Relaxed structures from a DFT study of an O vacancy near the interface of SiO2 on Si(001)

They can include metastable forms and reference structures, such as a clean host or a free molecule. Learned potentials proposed many of the starting structures, and made any amorphous part.

A reaction's end (H8O86Si166), relaxed in r2SCAN:
260
Lattice="12.1738 0 0 0 12.1738 0 -0.3008 0.1299 29.8115" pbc="T T T"
O 0.972 8.327 0.001
O 5.975 6.077 0.097
Si 9.367 11.251 0.11
O 3.81 1.388 0.213
Si 2.467 8.948 0.401
Si 2.259 0.922 0.54
O 10.421 10.086 0.477
Si 4.486 5.555 0.632
Si 11.736 7.678 0.636
Si 7.12 10.572 0.622
Si 5.289 1.917 0.698
Si 11.91 3.912 0.726
Si 7.462 6.627 0.666
Si 9.562 3.284 0.888
O 9.887 0.302 1.018
Si 2.324 10.982 1.679
Si 3.521 7.341 1.822
Si 6.114 0.079 1.924
Si 1.115 2.438 1.945
Si 7.203 8.597 1.929
Si 10.91 9.433 1.924
Si 8.415 4.971 2.026
Si 12.105 5.869 1.983
Si 4.823 3.739 2.063
Si 9.663 1.398 2.217
Si 4.172 11.563 3.145
Si 5.325 8.017 3.239
Si 0.514 10.423 3.163
Si 2.919 3.147 3.309
Si 1.766 6.646 3.259
Si 9.038 9.101 3.328
Si 7.803 0.696 3.431
Si 11.581 1.791 3.447
Si 6.643 4.292 3.404
Si 10.246 5.561 3.382
Si 1.122 8.556 4.542
Si 3.542 1.226 4.558
Si 5.991 6.186 4.638
Si 4.747 9.809 4.629
Si 10.873 3.687 4.69
Si 2.363 4.922 4.719
Si 8.437 10.97 4.668
Si 12.12 12.118 4.721
Si 7.201 2.49 4.783
Si 9.649 7.351 4.755
Si 1.774 0.618 6.014
Si 5.327 1.844 6.017
Si 0.517 4.315 6.043
Si 4.198 5.538 6.034
Si 11.517 7.982 6.016
Si 2.924 9.165 5.974
Si 6.588 10.379 6.01
Si 10.253 11.57 6.047
Si 9.059 3.083 6.073
Si 7.797 6.747 6.056
Si 5.976 0.032 7.378
Si 9.656 1.244 7.4
Si 1.136 2.463 7.365
Si 4.769 3.687 7.377
Si 8.424 4.914 7.408
Si 12.093 6.145 7.387
Si 3.559 7.36 7.377
Si 7.198 8.571 7.406
Si 10.872 9.768 7.415
Si 2.348 10.977 7.381
Si 7.806 0.656 8.738
Si 11.485 1.871 8.74
Si 2.949 3.09 8.737
Si 6.593 4.287 8.75
Si 10.263 5.531 8.746
Si 1.741 6.736 8.746
Si 4.16 11.59 8.748
Si 5.38 7.95 8.762
Si 9.035 9.159 8.768
Si 0.52 10.409 8.759
Si -0.086 0.072 10.118
Si 3.551 1.264 10.099
Si 7.207 2.48 10.117
Si 10.887 3.703 10.108
Si 2.354 4.906 10.109
Si 5.98 6.104 10.126
Si 9.627 7.316 10.128
Si 1.109 8.56 10.09
Si 4.772 9.778 10.106
Si 8.431 11.014 10.097
Si 2.933 9.159 11.435
Si 6.598 10.414 11.443
Si 1.728 0.692 11.487
Si 5.364 1.884 11.468
Si 9.047 3.103 11.458
Si 0.555 4.286 11.483
Si 4.153 5.514 11.504
Si 7.809 6.688 11.503
Si 11.464 7.933 11.456
Si 10.254 11.638 11.462
Si 5.999 0.071 12.812
Si 9.664 1.307 12.83
Si -0.048 6.113 12.816
Si 3.524 7.364 12.833
Si 7.18 8.569 12.766
Si 10.83 9.774 12.77
Si 2.325 10.991 12.755
Si 1.155 2.498 12.926
Si 4.742 3.682 12.879
Si 8.428 4.857 12.905
Si 5.361 8.011 14.134
Si 8.978 9.204 14.108
Si 0.505 10.346 14.085
Si 4.134 11.619 14.097
Si 7.829 0.724 14.173
Si 11.462 1.902 14.248
Si 10.344 5.482 14.181
Si 1.731 6.737 14.24
Si 6.551 4.24 14.259
Si 2.974 3.091 14.359
Si 5.98 6.199 15.45
Si 9.709 7.383 15.382
Si -0.131 12.137 15.435
Si 4.79 9.85 15.481
Si 8.391 11.048 15.478
Si 3.58 1.152 15.62
Si 1.121 8.593 15.557
Si 7.099 2.382 15.71
Si 10.884 3.705 15.692
Si 2.381 4.992 15.707
Si 7.941 6.598 16.634
Si 1.758 0.177 16.77
Si 11.3 8.361 16.802
Si 2.915 9.474 16.823
Si 6.439 10.919 16.782
Si 10.316 11.322 16.789
Si 8.798 3.531 16.868
Si 5.525 1.041 17.002
Si 4.333 5.652 16.993
Si 0.498 4.459 17.139
O 8.19 5.041 17.08
O 10.776 9.823 17.303
O 2.328 10.916 17.31
H 4.764 4.398 17.689
H 1.853 6.455 17.655
O 7.901 7.649 17.88
H 10.085 12.171 17.986
O 1.22 0.884 18.136
O 11.491 7.517 18.181
O 3.362 8.706 18.187
O 6.824 10.122 18.177
O 1.166 3.478 18.302
O 9.032 3.018 18.411
O 2.073 6.653 18.577
Si 11.633 5.99 18.687
Si 4.127 7.343 18.686
Si 7.043 8.645 18.822
O 10.15 5.37 18.857
H 2.034 5.81 19.05
O 5.62 7.946 19.035
Si 1.616 2.129 19.069
Si 4.639 1.318 19.225
O 3.225 2.154 19.276
Si 9.563 4.039 19.562
O 4.373 11.993 19.829
O 5.657 2.116 20.205
O 0.122 5.955 20.17
O 3.785 6.778 20.221
O 7.88 8.818 20.194
O 10.763 3.327 20.339
O 0.815 1.959 20.465
O 8.397 4.521 20.534
H 2.161 10.988 20.578
O 6.099 5.683 20.826
H 2.331 7.686 20.92
O 8.032 1.486 21.106
Si 11.541 2.182 21.148
O 8.732 11.151 21.095
Si 3.486 11.361 21.061
O 10.615 0.845 21.152
Si 4.775 6.372 21.444
O 1.52 7.92 21.392
Si 6.566 2.003 21.539
Si 0.399 6.777 21.542
Si 8.144 9.706 21.517
Si 7.259 4.872 21.592
Si 9.129 0.429 21.654
O 4.216 10.067 21.705
O 11.231 7.521 22.029
O 3.359 0.328 22.212
O 6.694 3.478 22.195
O 5.165 7.692 22.273
O 6.748 9.854 22.308
O 4.04 5.254 22.356
O 9.215 9.052 22.514
O 5.878 1.019 22.636
O 0.811 5.628 22.608
Si 5.278 9.268 22.612
O 11.755 2.699 22.662
O 7.752 5.813 22.814
Si 4.354 1.111 23.21
O 3.938 2.669 23.164
O 9.978 4.607 23.202
Si 10.382 8.203 23.206
O 9.035 0.491 23.271
Si 3.906 4.215 23.59
Si 11 3.525 23.828
Si 8.949 5.652 23.889
O 9.697 7.057 24.135
Si 1.099 5.283 24.15
O 11.321 9.106 24.181
O 5.017 9.446 24.211
O 2.473 4.468 24.282
O 11.322 0.248 24.438
Si 9.864 0.928 24.579
O 4.268 0.443 24.69
O 10.095 2.521 24.709
O -0.077 4.311 24.719
O 5.062 4.496 24.697
O 1.72 11.993 24.946
O 1.17 6.649 24.997
O 4.813 7.049 25.134
O 8.41 5.086 25.292
Si 5.453 8.499 25.457
O 7.08 8.474 25.602
Si 0.24 12.15 25.583
Si 11.203 9.357 25.789
Si 3.103 12.265 25.759
O 9.1 0.454 25.899
Si 4.956 5.616 25.863
O 9.61 9.418 26.054
O -0.224 10.732 26.253
Si 1.136 7.356 26.448
O 2.282 8.5 26.488
O 0.327 1.302 26.555
O 11.882 8.118 26.601
Si 8.102 9.257 26.595
O 2.922 1.378 26.736
O 3.316 10.988 26.721
Si 7.752 5.064 26.759
O 3.683 5.246 26.767
O 6.289 5.748 26.756
O 7.485 10.745 26.789
O 4.836 8.964 26.887
O 7.447 3.544 27.192
Si 3.335 9.463 27.249
Si 8.297 12.091 27.172
Si 1.565 1.914 27.452
O 1.758 3.536 27.609
O 1.382 6.19 27.566
O 7.275 1.022 27.744
Si 2.478 4.996 27.803
O 8.735 5.861 27.778
O 8.205 8.474 28.004
Si 7.282 2.498 28.401
O 9.334 11.727 28.358
Si 8.746 7.154 28.79
O 3.02 9.373 28.837
O 1.268 1.204 28.881
H -0.161 4.285 29.13
O 5.889 2.591 29.238
H 6.035 10.487 29.188
O 8.558 2.779 29.347
O 3.153 5.157 29.271
O 10.275 7.417 29.325

A reaction's end (H8O86Si166), relaxed in r2SCAN:
260
Lattice="12.1738 0 0 0 12.1738 0 -0.3008 0.1299 29.8115" pbc="T T T"
O 0.974 8.338 0.001
O 5.972 6.076 0.103
Si 9.369 11.263 0.099
O 3.815 1.396 0.211
Si 2.468 8.962 0.403
Si 2.263 0.934 0.533
O 10.423 10.099 0.468
Si 4.486 5.559 0.647
Si 11.738 7.69 0.636
Si 7.122 10.577 0.616
Si 5.294 1.925 0.698
Si 11.912 3.92 0.725
Si 7.463 6.624 0.667
Si 9.565 3.291 0.888
O 9.885 0.311 1.012
Si 2.325 10.993 1.678
Si 3.522 7.352 1.824
Si 6.117 0.084 1.921
Si 1.118 2.444 1.942
Si 7.206 8.6 1.922
Si 10.91 9.447 1.917
Si 8.416 4.972 2.029
Si 12.107 5.877 1.981
Si 4.827 3.741 2.071
Si 9.665 1.403 2.215
Si 4.175 11.569 3.143
Si 5.329 8.023 3.236
Si 0.515 10.43 3.16
Si 2.92 3.149 3.311
Si 1.768 6.651 3.258
Si 9.041 9.105 3.322
Si 7.806 0.699 3.429
Si 11.584 1.793 3.445
Si 6.646 4.293 3.409
Si 10.249 5.564 3.38
Si 1.122 8.56 4.538
Si 3.544 1.229 4.558
Si 5.992 6.19 4.636
Si 4.75 9.814 4.626
Si 10.875 3.689 4.688
Si 2.363 4.926 4.718
Si 8.44 10.972 4.663
Si 12.124 12.12 4.72
Si 7.203 2.49 4.785
Si 9.65 7.354 4.75
Si 1.778 0.618 6.014
Si 5.328 1.846 6.017
Si 0.518 4.315 6.042
Si 4.199 5.541 6.033
Si 11.517 7.981 6.013
Si 2.926 9.166 5.969
Si 6.592 10.382 6.006
Si 10.257 11.568 6.042
Si 9.062 3.083 6.072
Si 7.799 6.749 6.052
Si 5.979 0.032 7.375
Si 9.661 1.241 7.393
Si 1.138 2.462 7.363
Si 4.77 3.689 7.376
Si 8.424 4.915 7.404
Si 12.093 6.145 7.385
Si 3.56 7.363 7.375
Si 7.2 8.572 7.402
Si 10.872 9.765 7.412
Si 2.351 10.975 7.379
Si 7.813 0.652 8.731
Si 11.486 1.866 8.736
Si 2.95 3.09 8.735
Si 6.594 4.288 8.749
Si 10.261 5.531 8.743
Si 1.742 6.737 8.742
Si 4.165 11.584 8.745
Si 5.383 7.952 8.761
Si 9.035 9.156 8.766
Si 0.52 10.403 8.753
Si -0.091 0.062 10.111
Si 3.555 1.258 10.089
Si 7.217 2.475 10.107
Si 10.887 3.699 10.099
Si 2.357 4.909 10.106
Si 5.983 6.107 10.125
Si 9.625 7.314 10.129
Si 1.11 8.558 10.09
Si 4.777 9.775 10.113
Si 8.426 11.009 10.094
Si 5.38 1.864 11.449
Si 2.935 9.15 11.436
Si 1.729 0.677 11.467
Si 9.051 3.105 11.456
Si 0.549 4.29 11.471
Si 4.159 5.512 11.502
Si 7.808 6.691 11.509
Si 11.461 7.936 11.454
Si 6.604 10.406 11.456
Si 10.247 11.63 11.457
Si 5.994 0.061 12.82
Si 9.649 1.299 12.821
Si 4.782 3.666 12.844
Si -0.051 6.116 12.814
Si 3.528 7.358 12.841
Si 7.179 8.563 12.789
Si 10.812 9.769 12.774
Si 2.319 10.983 12.751
Si 1.163 2.493 12.886
Si 8.435 4.86 12.908
Si 8.976 9.199 14.142
Si 0.491 10.338 14.072
Si 4.126 11.588 14.103
Si 7.822 0.722 14.185
Si 11.469 1.9 14.203
Si 10.336 5.525 14.193
Si 1.725 6.725 14.239
Si 5.361 7.995 14.157
Si 3.008 3.057 14.283
Si 6.566 4.235 14.259
Si -0.14 12.149 15.405
Si 5.98 6.172 15.46
Si 9.692 7.396 15.465
Si 1.1 8.588 15.549
Si 4.75 9.821 15.51
Si 8.358 11.045 15.498
Si 3.582 1.147 15.595
Si 10.866 3.701 15.643
Si 2.521 4.96 15.622
Si 7.106 2.387 15.727
Si 1.746 0.19 16.743
Si 7.9 6.597 16.69
Si 11.303 8.434 16.831
Si 2.849 9.459 16.846
Si 6.394 10.899 16.8
Si 10.294 11.384 16.768
Si 8.814 3.541 16.89
Si 0.682 4.245 16.874
Si 5.512 1.042 16.997
Si 4.334 5.633 17.006
O 8.232 5.052 17.144
O 10.778 9.901 17.3
O 2.3 10.934 17.292
H 0.302 5.66 17.54
H 4.775 4.346 17.641
H 10.077 0.084 17.95
O 7.773 7.613 17.952
O 1.204 0.918 18.101
O 3.15 8.673 18.218
O 6.72 10.089 18.194
O 1.065 3.497 18.279
O 11.521 7.706 18.295
O 9.138 3.052 18.424
O 2.181 6.447 18.537
O 10.434 5.322 18.75
Si 3.806 7.231 18.708
Si 11.755 6.231 18.828
Si 6.825 8.591 18.849
Si 1.591 2.151 19.049
O 5.39 7.918 18.96
H 2.198 5.692 19.134
Si 4.609 1.349 19.206
O 3.199 2.207 19.236
Si 9.673 4.111 19.536
O 4.323 12.029 19.81
O 5.632 2.137 20.191
O 7.655 8.801 20.239
O 0.203 6.056 20.271
O 3.735 6.777 20.34
O 0.802 1.988 20.448
O 10.76 3.382 20.441
O 8.496 4.741 20.415
H 2.151 11.006 20.638
O 6.13 5.736 20.809
O 8.022 1.42 21.026
O 10.617 0.848 21.116
H 2.425 7.696 21.096
O 8.766 11.1 21.077
Si 3.488 11.395 21.077
Si 11.539 2.186 21.169
Si 6.595 2.018 21.487
Si 7.339 4.942 21.511
Si 4.819 6.414 21.476
Si 8.093 9.689 21.515
Si 9.133 0.398 21.612
O 1.62 7.963 21.572
Si 0.488 6.835 21.676
O 4.248 10.118 21.722
O 6.839 3.506 22.07
O 11.293 7.553 22.103
O 3.388 0.384 22.209
O 5.237 7.745 22.283
O 4.149 5.297 22.445
O 6.767 9.941 22.401
O 9.184 8.974 22.455
O 5.912 1.085 22.633
Si 5.297 9.317 22.642
O 11.77 2.659 22.694
O 0.848 5.614 22.668
O 7.815 5.831 22.778
O 9.047 0.5 23.23
Si 4.388 1.153 23.213
O 3.979 2.711 23.186
O 10.027 4.618 23.238
Si 10.365 8.221 23.228
Si 3.962 4.245 23.649
Si 11.024 3.506 23.855
Si 8.971 5.659 23.893
Si 1.128 5.262 24.21
O 9.709 7.066 24.166
O 11.264 9.166 24.198
O 4.993 9.465 24.238
O 2.525 4.49 24.339
O 11.318 0.246 24.438
Si 9.855 0.92 24.558
O 4.282 0.463 24.683
O 10.087 2.512 24.715
O -0.034 4.26 24.753
O 5.101 4.484 24.783
O 1.723 12.009 24.942
O 1.153 6.638 25.041
O 4.829 7.051 25.146
O 8.387 5.099 25.282
Si 5.45 8.511 25.47
O 7.077 8.494 25.609
Si 0.243 12.167 25.582
Si 3.112 12.281 25.748
Si 11.188 9.389 25.813
O 9.07 0.431 25.863
Si 4.975 5.638 25.913
O 9.601 9.447 26.103
O -0.22 10.756 26.271
O 0.333 1.325 26.545
Si 1.127 7.374 26.477
O 2.275 8.516 26.499
O 11.875 8.143 26.608
Si 8.086 9.27 26.62
O 2.928 1.394 26.727
O 3.326 11.001 26.709
Si 7.761 5.085 26.764
O 3.694 5.297 26.815
O 6.308 5.79 26.805
O 7.461 10.754 26.817
O 4.832 8.965 26.903
O 7.448 3.567 27.195
Si 8.287 12.101 27.163
Si 3.333 9.48 27.252
Si 1.572 1.934 27.443
O 1.766 3.556 27.603
O 1.378 6.215 27.604
O 7.278 1.044 27.73
Si 2.476 5.018 27.828
O 8.766 5.873 27.768
O 8.183 8.474 28.022
O 9.334 11.75 28.348
Si 7.285 2.514 28.399
Si 8.75 7.156 28.792
O 3.017 9.4 28.84
O 1.276 1.221 28.872
H -0.16 4.288 29.128
O 5.894 2.603 29.239
H 6.029 10.493 29.187
O 8.563 2.788 29.345
O 3.138 5.153 29.303
O 10.277 7.432 29.325

A reaction's end (H8O86Si166), relaxed in r2SCAN:
260
Lattice="12.1738 0 0 0 12.1738 0 -0.3008 0.1299 29.8115" pbc="T T T"
O 0.968 8.328 0.003
O 5.973 6.081 0.091
Si 9.365 11.249 0.12
O 3.813 1.393 0.209
Si 2.461 8.956 0.409
Si 2.264 0.922 0.541
O 10.421 10.088 0.489
Si 4.483 5.559 0.625
Si 11.732 7.678 0.639
Si 7.119 10.573 0.631
Si 5.293 1.925 0.693
Si 11.91 3.917 0.732
Si 7.462 6.628 0.66
Si 9.562 3.289 0.893
O 9.883 0.309 1.016
Si 2.322 10.986 1.69
Si 3.52 7.344 1.822
Si 6.114 0.086 1.926
Si 1.117 2.439 1.945
Si 7.205 8.595 1.932
Si 10.91 9.432 1.934
Si 8.415 4.977 2.029
Si 12.104 5.872 1.991
Si 4.823 3.745 2.06
Si 9.663 1.401 2.22
Si 5.325 8.017 3.241
Si 0.512 10.426 3.173
Si 4.174 11.569 3.151
Si 2.92 3.151 3.311
Si 1.766 6.651 3.264
Si 9.038 9.101 3.337
Si 7.804 0.699 3.436
Si 6.642 4.297 3.406
Si 10.245 5.565 3.39
Si 11.582 1.794 3.45
Si 3.543 1.232 4.563
Si 5.992 6.19 4.645
Si 1.123 8.559 4.551
Si 4.749 9.811 4.633
Si 10.874 3.689 4.697
Si 2.365 4.926 4.724
Si 8.437 10.972 4.675
Si 12.119 12.123 4.729
Si 7.201 2.495 4.788
Si 9.648 7.352 4.768
Si 1.775 0.625 6.021
Si 5.327 1.849 6.023
Si 4.2 5.542 6.042
Si 11.518 7.985 6.028
Si 2.926 9.17 5.981
Si 6.588 10.382 6.018
Si 9.06 3.086 6.083
Si 0.519 4.319 6.051
Si 7.796 6.748 6.069
Si 10.252 11.574 6.056
Si 5.975 0.036 7.385
Si 9.655 1.246 7.411
Si 1.138 2.469 7.375
Si 4.773 3.691 7.387
Si 8.425 4.914 7.422
Si 12.096 6.148 7.398
Si 3.56 7.365 7.384
Si 7.198 8.574 7.418
Si 10.873 9.774 7.427
Si 2.352 10.984 7.387
Si 7.802 0.659 8.749
Si 11.486 1.875 8.75
Si 2.952 3.096 8.747
Si 6.595 4.282 8.767
Si 10.265 5.538 8.759
Si 1.746 6.738 8.758
Si 5.377 7.955 8.774
Si 9.034 9.167 8.782
Si 0.525 10.418 8.766
Si 4.161 11.596 8.759
Si -0.078 0.079 10.13
Si 3.556 1.272 10.11
Si 7.206 2.474 10.143
Si 10.887 3.706 10.118
Si 2.357 4.908 10.126
Si 5.974 6.104 10.133
Si 9.629 7.326 10.141
Si 1.119 8.569 10.095
Si 4.773 9.785 10.123
Si 8.424 11.022 10.114
Si 1.739 0.704 11.499
Si 5.364 1.874 11.498
Si 9.051 3.109 11.476
Si 0.553 4.283 11.495
Si 4.16 5.503 11.526
Si 7.8 6.697 11.505
Si 11.473 7.952 11.459
Si 2.937 9.163 11.452
Si 6.594 10.419 11.471
Si 10.252 11.656 11.467
Si -0.052 6.122 12.807
Si 3.532 7.36 12.845
Si 7.173 8.566 12.787
Si 10.831 9.796 12.77
Si 2.336 11.005 12.767
Si 5.993 0.064 12.859
Si 9.688 1.322 12.854
Si 4.745 3.668 12.913
Si 8.412 4.873 12.906
Si 1.164 2.503 12.95
Si 8.983 9.212 14.106
Si 0.495 10.406 14.08
Si 7.849 0.743 14.184
Si 10.319 5.522 14.156
Si 1.731 6.726 14.229
Si 5.362 7.993 14.17
Si 4.126 11.59 14.158
Si 11.482 1.923 14.293
Si 6.558 4.239 14.29
Si 2.979 3.077 14.4
Si 9.688 7.397 15.398
Si 5.958 6.179 15.503
Si 1.089 8.607 15.47
Si 8.405 11.054 15.463
Si -0.1 12.165 15.511
Si 4.769 9.799 15.555
Si 3.57 1.123 15.679
Si 7.154 2.399 15.742
Si 10.904 3.794 15.663
Si 2.382 4.999 15.726
Si 7.928 6.603 16.665
Si 11.322 8.373 16.764
Si 2.829 9.367 16.825
Si 6.457 10.925 16.764
Si 10.313 11.319 16.804
Si 1.779 0.127 16.91
Si 8.868 3.574 16.888
Si 5.571 1.033 16.98
Si 4.287 5.59 17.038
Si 0.546 4.459 17.116
O 8.255 5.077 17.159
O 10.776 9.814 17.304
O 2.327 10.819 17.36
H 4.753 4.348 17.724
O 7.846 7.641 17.921
H 10.052 12.144 18.012
O 0.968 3.196 18.06
O 11.649 7.537 18.123
O 3.049 8.408 18.154
O 6.897 10.179 18.176
O 1.312 0.757 18.317
O 9.191 3.077 18.42
Si 11.816 6.029 18.665
Si 4.15 7.317 18.66
Si 7.027 8.699 18.818
O 10.34 5.438 18.982
O 5.53 8.111 18.973
Si 1.646 2.162 19.116
Si 4.693 1.262 19.186
O 3.278 2.049 19.181
Si 9.659 4.103 19.593
O 4.471 11.939 19.824
O 2.242 4.062 20.062
O 0.444 6.148 20.09
O 5.662 2.107 20.185
O 3.723 6.758 20.157
O 7.821 8.83 20.216
H 1.585 4.741 20.285
O 0.791 1.894 20.484
O 10.78 3.364 20.458
O 8.408 4.6 20.46
H 2.202 10.997 20.521
H 2.864 4.018 20.796
O 6.084 5.737 20.78
H 2.375 7.951 20.971
Si 3.522 11.354 21.028
O 8.037 1.51 21.104
O 10.593 0.834 21.177
Si 11.548 2.152 21.183
O 8.67 11.161 21.163
Si 4.721 6.359 21.391
Si 6.569 2.031 21.515
Si 7.266 4.921 21.526
Si 0.51 6.904 21.537
O 1.608 8.08 21.54
Si 8.112 9.696 21.548
Si 9.105 0.444 21.684
O 4.209 10.05 21.704
O 11.277 7.558 21.962
O 6.691 3.528 22.124
O 3.39 0.328 22.173
O 4.007 5.188 22.264
O 5.062 7.661 22.265
O 6.729 9.779 22.369
O 9.22 9.024 22.49
O 5.892 1.07 22.643
O 0.863 5.695 22.562
Si 5.235 9.232 22.628
O 11.78 2.653 22.709
O 7.762 5.838 22.766
O 3.906 2.666 23.143
Si 4.359 1.115 23.191
O 9.946 4.548 23.171
Si 10.408 8.191 23.164
O 9.012 0.548 23.299
Si 3.897 4.212 23.565
Si 11.005 3.519 23.829
Si 8.951 5.635 23.846
Si 1.106 5.329 24.115
O 9.754 7.013 24.072
O 2.469 4.493 24.249
O 11.33 9.091 24.154
O 4.966 9.418 24.223
O 11.307 0.238 24.438
Si 9.866 0.948 24.603
O 5.064 4.515 24.646
O 4.259 0.445 24.669
O -0.088 4.38 24.672
O 10.133 2.534 24.764
O 1.713 11.985 24.935
O 1.196 6.688 24.965
O 4.788 7.041 25.158
O 8.399 5.103 25.26
Si 5.431 8.492 25.474
O 7.059 8.473 25.601
Si 0.233 12.136 25.576
Si 3.097 12.266 25.743
Si 11.196 9.34 25.764
O 9.105 0.466 25.92
Si 4.951 5.597 25.853
O 9.6 9.398 26.014
O -0.23 10.712 26.236
Si 1.139 7.363 26.433
O 2.272 8.516 26.499
O 0.323 1.282 26.556
O 11.873 8.101 26.579
Si 8.098 9.254 26.582
O 2.916 1.382 26.717
Si 7.76 5.059 26.737
O 3.688 5.182 26.748
O 6.287 5.722 26.739
O 3.32 10.995 26.712
O 7.49 10.745 26.778
O 4.826 8.963 26.905
O 7.471 3.535 27.174
Si 8.296 12.089 27.182
Si 3.327 9.476 27.259
Si 1.561 1.901 27.45
O 1.392 6.179 27.53
O 1.744 3.523 27.612
O 7.275 1.019 27.758
Si 2.478 4.98 27.791
O 8.735 5.866 27.755
O 8.214 8.475 27.992
Si 7.288 2.503 28.398
O 9.331 11.713 28.365
Si 8.747 7.152 28.779
O 3.01 9.396 28.845
O 1.276 1.186 28.878
H -0.163 4.295 29.136
O 5.891 2.604 29.23
H 6.039 10.488 29.193
O 8.559 2.791 29.348
O 3.154 5.166 29.255
O 10.273 7.415 29.324
